Relaxed structures: Cm AlGa3N4(010) [wurtzite (11-20)] on P4mm BaTiO3(110)

2 cells of AlGa3N4(010) on 5 of BaTiO3(110), with [001] along [1-10]; the film is strained by +2.7% and −1.8% in the plane and −0.4% along its normal. The learned potential PET-MAD placed the film on the substrate, for up to three pairs of terminations. DFT then relaxed up to 6 Å on each side of the interface, with the rest of the substrate held and the rest of the film rigid, and the same atoms of each slab alone.

The strained slab of Cm AlGa3N4(010) [wurtzite (11-20)] alone (24 Al, 72 Ga and 96 N atoms), relaxed in r2SCAN+rVV10:
192
Lattice="0 5.6231 0 -20.1895 0 0 0 0 30.72" pbc="T T F"
N -16.003 0.413 6.665
N -10.884 0.388 6.706
N -5.908 0.413 6.665
N -0.789 0.388 6.707
N -18.511 4.186 6.733
N -8.416 4.186 6.733
N -13.476 4.155 6.777
N -3.381 4.155 6.777
Al -19.221 0.205 6.944
Ga -14.196 0.23 6.919
Al -9.127 0.205 6.944
Ga -4.102 0.23 6.919
Ga -16.699 4.33 6.909
Ga -11.661 4.348 6.908
Ga -6.604 4.33 6.909
Ga -1.567 4.348 6.908
Ga -11.546 1.349 8.218
Ga -1.451 1.349 8.218
Ga -16.609 1.359 8.219
Ga -6.514 1.359 8.219
Ga -19.121 3.182 8.235
Al -14.069 3.196 8.25
Ga -9.026 3.182 8.235
Al -3.975 3.196 8.25
N -18.553 1.311 8.29
N -8.458 1.311 8.29
N -13.486 1.393 8.272
N -3.391 1.393 8.272
N -15.959 3.19 8.263
N -10.954 3.189 8.264
N -5.864 3.19 8.263
N -0.859 3.189 8.264
N -16.015 0.391 9.839
N -10.926 0.382 9.845
N -5.92 0.39 9.839
N -0.831 0.382 9.845
Al -19.127 0.385 9.876
Ga -14.077 0.385 9.869
Al -9.032 0.385 9.876
Ga -3.982 0.385 9.869
N -13.52 4.115 9.863
N -3.425 4.115 9.863
N -18.543 4.186 9.856
Ga -16.6 4.15 9.867
Ga -11.568 4.154 9.864
N -8.448 4.186 9.856
Ga -6.506 4.15 9.867
Ga -1.473 4.154 9.864
N -18.563 1.313 11.43
Ga -16.613 1.336 11.417
Ga -11.548 1.328 11.418
N -8.469 1.313 11.43
Ga -6.519 1.336 11.417
Ga -1.454 1.328 11.418
N -13.492 1.385 11.427
N -3.397 1.385 11.427
Ga -19.126 3.201 11.422
N -15.968 3.182 11.424
Al -14.076 3.202 11.427
N -10.965 3.186 11.424
Ga -9.031 3.201 11.422
N -5.873 3.182 11.424
Al -3.981 3.202 11.427
N -0.87 3.186 11.424
Al -19.123 0.395 12.995
N -16.016 0.375 12.995
Ga -14.079 0.392 12.996
N -10.921 0.369 12.995
Al -9.028 0.395 12.995
N -5.922 0.375 12.995
Ga -3.984 0.392 12.996
N -0.826 0.369 12.995
Ga -16.601 4.138 12.995
N -13.516 4.124 12.996
Ga -11.565 4.148 12.995
Ga -6.506 4.138 12.995
N -3.421 4.124 12.996
Ga -1.47 4.148 12.995
N -18.546 4.196 12.996
N -8.451 4.196 12.996
N -18.563 1.313 14.571
Ga -16.613 1.336 14.57
Ga -11.554 1.327 14.57
N -8.469 1.313 14.571
Ga -6.518 1.336 14.57
Ga -1.459 1.327 14.57
N -13.499 1.384 14.571
N -3.404 1.384 14.571
Ga -19.127 3.204 14.571
N -15.969 3.181 14.57
Al -14.076 3.207 14.57
N -10.969 3.186 14.57
Ga -9.032 3.204 14.571
N -5.874 3.181 14.57
Al -3.981 3.207 14.57
N -0.874 3.186 14.57
Al -19.123 0.395 16.145
N -16.016 0.375 16.145
Ga -14.079 0.392 16.146
N -10.921 0.369 16.145
Al -9.028 0.395 16.145
N -5.922 0.375 16.145
Ga -3.984 0.392 16.146
N -0.826 0.369 16.145
Ga -16.601 4.138 16.145
N -13.516 4.124 16.146
Ga -11.565 4.148 16.145
Ga -6.506 4.138 16.145
N -3.421 4.124 16.146
Ga -1.47 4.148 16.145
N -18.546 4.196 16.146
N -8.451 4.196 16.146
N -18.563 1.313 17.721
Ga -16.613 1.336 17.72
Ga -11.554 1.327 17.72
N -8.469 1.313 17.721
Ga -6.518 1.336 17.72
Ga -1.459 1.327 17.72
N -13.499 1.384 17.721
N -3.404 1.384 17.721
Ga -19.127 3.204 17.721
N -15.969 3.181 17.72
Al -14.076 3.207 17.721
N -10.969 3.186 17.72
Ga -9.032 3.204 17.721
N -5.874 3.181 17.72
Al -3.981 3.207 17.721
N -0.874 3.186 17.72
Al -19.123 0.395 19.296
N -16.016 0.375 19.295
Ga -14.079 0.392 19.296
N -10.921 0.369 19.295
Al -9.028 0.395 19.296
N -5.922 0.375 19.295
Ga -3.984 0.392 19.296
N -0.826 0.369 19.295
Ga -16.601 4.138 19.295
N -13.516 4.124 19.296
Ga -11.565 4.148 19.295
Ga -6.506 4.138 19.295
N -3.421 4.124 19.296
Ga -1.47 4.148 19.295
N -18.546 4.196 19.296
N -8.451 4.196 19.296
Ga -16.616 1.345 20.848
Ga -11.556 1.338 20.844
Ga -6.521 1.345 20.848
Ga -1.462 1.338 20.844
Ga -19.127 3.197 20.845
Al -14.081 3.201 20.843
Ga -9.033 3.197 20.845
Al -3.986 3.201 20.843
N -18.571 1.304 20.863
N -8.476 1.304 20.863
N -13.501 1.378 20.867
N -3.406 1.378 20.867
N -15.976 3.196 20.876
N -10.973 3.203 20.883
N -5.881 3.196 20.876
N -0.878 3.203 20.883
N -13.509 4.126 22.432
N -3.414 4.126 22.432
N -18.54 4.203 22.447
N -8.446 4.203 22.447
Al -19.118 0.382 22.466
N -16.007 0.382 22.453
Ga -14.076 0.374 22.484
N -10.913 0.384 22.456
Al -9.023 0.382 22.466
N -5.912 0.382 22.453
Ga -3.981 0.374 22.484
N -0.819 0.384 22.456
Ga -16.599 4.166 22.498
Ga -11.566 4.175 22.498
Ga -6.504 4.166 22.498
Ga -1.472 4.175 22.498
Ga -16.71 1.547 23.798
Ga -11.658 1.53 23.795
Ga -6.615 1.547 23.798
Ga -1.563 1.53 23.795
Ga -19.244 3.029 23.787
Al -14.178 3.019 23.768
Ga -9.15 3.029 23.787
Al -4.083 3.019 23.768
N -18.521 1.333 23.945
N -8.426 1.333 23.945
N -13.465 1.379 23.988
N -3.37 1.379 23.988
N -15.933 3.206 24.011
N -5.838 3.206 24.011
N -10.953 3.228 24.051
N -0.859 3.228 24.051
